Relaxed structures: Fm-3m BaO(100) on F-43m SiC(100)

5 cells of BaO(100) on 8 of SiC(100), with [031] along [001]; the film is strained by −0.2% and −0.2% in the plane and +0.4% along its normal. The learned potential PET-MAD placed the film on the substrate, for up to three pairs of terminations. DFT then relaxed up to 6 Å on each side of the interface, with the rest of the substrate held and the rest of the film rigid, and the same atoms of each slab alone.

The strained slab of Fm-3m BaO(100) alone (35 Ba and 35 O atoms), relaxed in r2SCAN+rVV10:
70
Lattice="6.1523 6.1523 0 -6.1523 6.1523 0 0 0 30.24" pbc="T T F"
Ba 2.397 4.596 6.838
Ba -1.294 5.826 6.838
Ba -4.985 7.057 6.838
Ba 3.628 8.287 6.838
Ba -0.063 9.518 6.838
O -0.062 3.362 6.977
O -3.753 4.593 6.977
O 4.86 5.823 6.977
O 1.169 7.053 6.977
O -2.522 8.284 6.977
O 2.398 4.596 9.49
O -1.294 5.827 9.49
O -4.985 7.057 9.49
O 3.628 8.287 9.49
O -0.063 9.518 9.49
Ba -0.063 3.365 9.571
Ba -3.754 4.596 9.571
Ba 4.859 5.826 9.571
Ba 1.168 7.056 9.571
Ba -2.524 8.287 9.571
O -0.062 3.365 12.35
O -3.753 4.596 12.35
Ba 2.399 4.596 12.35
Ba -1.292 5.826 12.35
O 4.86 5.826 12.35
Ba -4.984 7.057 12.35
O 1.168 7.057 12.35
O -2.523 8.287 12.35
Ba 3.629 8.287 12.35
Ba -0.062 9.518 12.35
Ba -0.062 3.365 15.12
Ba -3.753 4.596 15.12
O 2.399 4.596 15.12
O -1.292 5.826 15.12
Ba 4.86 5.826 15.12
O -4.984 7.057 15.12
Ba 1.168 7.057 15.12
Ba -2.523 8.287 15.12
O 3.629 8.287 15.12
O -0.062 9.518 15.12
O -0.062 3.365 17.889
O -3.753 4.596 17.889
Ba 2.399 4.596 17.889
Ba -1.292 5.826 17.889
O 4.86 5.826 17.889
Ba -4.984 7.057 17.889
O 1.168 7.057 17.889
O -2.523 8.287 17.889
Ba 3.629 8.287 17.889
Ba -0.062 9.518 17.889
Ba -0.06 3.369 20.673
Ba -3.751 4.599 20.673
O 2.393 4.597 20.73
O -1.298 5.828 20.73
Ba 4.862 5.83 20.673
O -4.99 7.058 20.73
Ba 1.171 7.06 20.673
Ba -2.521 8.291 20.673
O 3.623 8.289 20.73
O -0.068 9.519 20.73
O -0.061 3.356 23.268
O -3.752 4.587 23.268
O 4.861 5.817 23.268
O 1.169 7.047 23.268
O -2.522 8.278 23.268
Ba 2.398 4.595 23.409
Ba -1.293 5.826 23.409
Ba -4.984 7.056 23.409
Ba 3.629 8.287 23.409
Ba -0.063 9.517 23.409

The interface (35 Ba, 72 C, 35 O and 72 Si atoms), relaxed in r2SCAN+rVV10:
214
Lattice="6.1523 6.1523 0 -6.1523 6.1523 0 0 0 53.76" pbc="T T F"
Si 1.528 1.548 6.762
Si -1.548 4.625 6.762
Si 4.604 4.625 6.762
Si 1.528 7.701 6.762
C 1.538 2.413 8.405
C -1.538 3.746 8.401
C -1.538 5.489 8.405
C 4.614 5.489 8.405
C -4.614 6.822 8.401
C 1.538 6.822 8.401
C 1.538 8.565 8.405
C -1.538 9.898 8.401
Si 0 0.004 9.342
Si -3.076 3.081 9.342
Si -0.002 3.078 9.342
Si 3.076 3.081 9.342
Si -3.078 6.155 9.342
Si 0 6.157 9.342
Si 3.075 6.155 9.342
Si -0.002 9.231 9.342
C -0.082 1.541 10.447
C -3.158 4.617 10.447
C 0.082 4.617 10.446
C 2.994 4.617 10.447
C -2.994 7.693 10.446
C -0.082 7.693 10.447
C 3.158 7.693 10.446
C 0.082 10.769 10.446
Si 1.538 1.54 11.508
Si -1.539 4.617 11.508
Si 4.614 4.617 11.508
Si 1.538 7.693 11.508
Si -1.538 1.54 11.579
Si -4.615 4.616 11.579
Si 1.538 4.616 11.579
Si -1.538 7.692 11.579
C -1.538 3.093 12.628
C 1.538 3.063 12.628
C -1.539 6.139 12.628
C 4.614 6.139 12.628
C -4.615 6.169 12.628
C 1.538 6.169 12.628
C -1.538 9.245 12.628
C 1.538 9.216 12.628
Si 0 0 13.714
Si -3.076 3.076 13.714
Si 0 3.076 13.714
Si 3.076 3.076 13.714
Si -3.076 6.152 13.714
Si 0 6.152 13.714
Si 3.076 6.152 13.714
Si 0 9.229 13.714
C 0 1.538 14.801
C -3.076 4.614 14.801
C 0 4.614 14.801
C 3.076 4.614 14.801
C -3.076 7.69 14.801
C 0 7.69 14.801
C 3.076 7.69 14.801
C 0 10.767 14.801
Si -1.538 1.538 15.889
Si 1.538 1.538 15.889
Si -4.614 4.614 15.889
Si -1.538 4.614 15.889
Si 1.538 4.614 15.889
Si 4.614 4.614 15.889
Si -1.538 7.69 15.889
Si 1.538 7.69 15.889
C -1.538 3.076 16.977
C 1.538 3.076 16.977
C -4.614 6.152 16.977
C -1.538 6.152 16.977
C 1.538 6.152 16.977
C 4.614 6.152 16.977
C -1.538 9.229 16.977
C 1.538 9.229 16.977
Si 0 0 18.064
Si -3.076 3.076 18.064
Si 0 3.076 18.064
Si 3.076 3.076 18.064
Si -3.076 6.152 18.064
Si 0 6.152 18.064
Si 3.076 6.152 18.064
Si 0 9.229 18.064
C 0 1.538 19.152
C -3.076 4.614 19.152
C 0 4.614 19.152
C 3.076 4.614 19.152
C -3.076 7.69 19.152
C 0 7.69 19.152
C 3.076 7.69 19.152
C 0 10.767 19.152
Si -1.538 1.538 20.239
Si 1.538 1.538 20.239
Si -4.614 4.614 20.239
Si -1.538 4.614 20.239
Si 1.538 4.614 20.239
Si 4.614 4.614 20.239
Si -1.538 7.69 20.239
Si 1.538 7.69 20.239
C -1.516 3.073 21.335
C 1.514 3.072 21.335
C -1.543 6.143 21.329
C 1.541 6.143 21.33
C -4.61 6.165 21.332
C 4.612 6.166 21.331
C -1.524 9.227 21.317
C 1.525 9.227 21.318
Si 0.002 0.041 22.419
Si -0.002 6.117 22.412
Si -3.075 6.155 22.428
Si 3.077 6.154 22.425
Si -3.074 9.222 22.36
Si 0.001 9.225 22.441
Si 3.074 9.225 22.363
Si -0.001 3.069 22.494
C -3.098 4.547 23.46
C 3.098 4.543 23.454
C -0.001 7.596 23.51
C -3.055 7.757 23.472
C 3.056 7.758 23.471
C 0.002 10.858 23.496
C 0.004 1.498 23.634
C -0.001 4.648 23.595
Si -1.63 4.607 24.622
Si 1.627 4.605 24.611
Si -1.542 7.69 24.612
Si 1.541 7.691 24.607
Si -1.54 10.755 24.583
Si 1.541 10.761 24.591
Si -4.5 7.691 24.667
Si 4.507 7.688 24.661
C 3.906 6.115 25.536
C -2.234 6.164 25.537
C 2.226 6.16 25.513
C -0.833 9.233 25.501
C 0.837 9.235 25.5
C -3.9 6.123 25.554
C -1.582 3.088 25.729
C 1.597 3.097 25.743
Si 0.001 3.079 26.475
Si 3.024 5.779 27.133
Si 0.005 9.201 27.14
Si -3.032 5.789 27.178
Ba 2.423 3.358 30.133
Ba -1.35 4.559 30.192
Ba -5.012 5.736 30.224
O -0.071 2.14 30.32
Ba 3.591 7.024 30.299
O -2.565 7.071 30.42
Ba -0.072 8.211 30.359
O 1.118 5.778 30.451
O 2.395 9.477 30.491
O -1.299 10.735 30.472
O 2.372 3.31 32.939
O -1.308 4.54 32.938
O -5.01 5.793 32.932
Ba -0.058 2.097 32.959
Ba 1.144 5.746 33.021
Ba -2.56 7.011 32.996
O 3.622 7.014 32.954
O -0.083 8.231 33.021
Ba 2.392 9.485 33.041
Ba -1.321 10.695 33.026
O -0.079 2.082 35.791
Ba 2.382 3.313 35.791
Ba -1.31 4.543 35.791
Ba -5.001 5.774 35.791
O 1.151 5.774 35.791
O -2.54 7.004 35.791
Ba 3.612 7.004 35.791
Ba -0.079 8.235 35.791
O 2.382 9.465 35.791
O -1.31 10.695 35.791
Ba -0.079 2.082 38.56
O 2.382 3.313 38.56
O -1.31 4.543 38.56
O -5.001 5.774 38.56
Ba 1.151 5.774 38.56
Ba -2.54 7.004 38.56
O 3.612 7.004 38.56
O -0.079 8.235 38.56
Ba 2.382 9.465 38.56
Ba -1.31 10.695 38.56
O -0.079 2.082 41.33
Ba 2.382 3.313 41.33
Ba -1.31 4.543 41.33
Ba -5.001 5.774 41.33
O 1.151 5.774 41.33
O -2.54 7.004 41.33
Ba 3.612 7.004 41.33
Ba -0.079 8.235 41.33
O 2.382 9.465 41.33
O -1.31 10.695 41.33
Ba -0.077 2.086 44.113
Ba 1.154 5.777 44.113
Ba -2.538 7.008 44.113
Ba 2.384 9.469 44.113
Ba -1.307 10.699 44.113
O 2.376 3.314 44.17
O -1.315 4.545 44.17
O -5.007 5.775 44.17
O 3.606 7.006 44.17
O -0.085 8.236 44.17
O -0.078 2.073 46.708
O 1.152 5.764 46.708
O -2.539 6.995 46.708
O 2.383 9.456 46.708
O -1.308 10.686 46.708
Ba 2.381 3.312 46.85
Ba -1.31 4.542 46.85
Ba -5.002 5.773 46.85
Ba 3.612 7.003 46.85
Ba -0.08 8.234 46.85
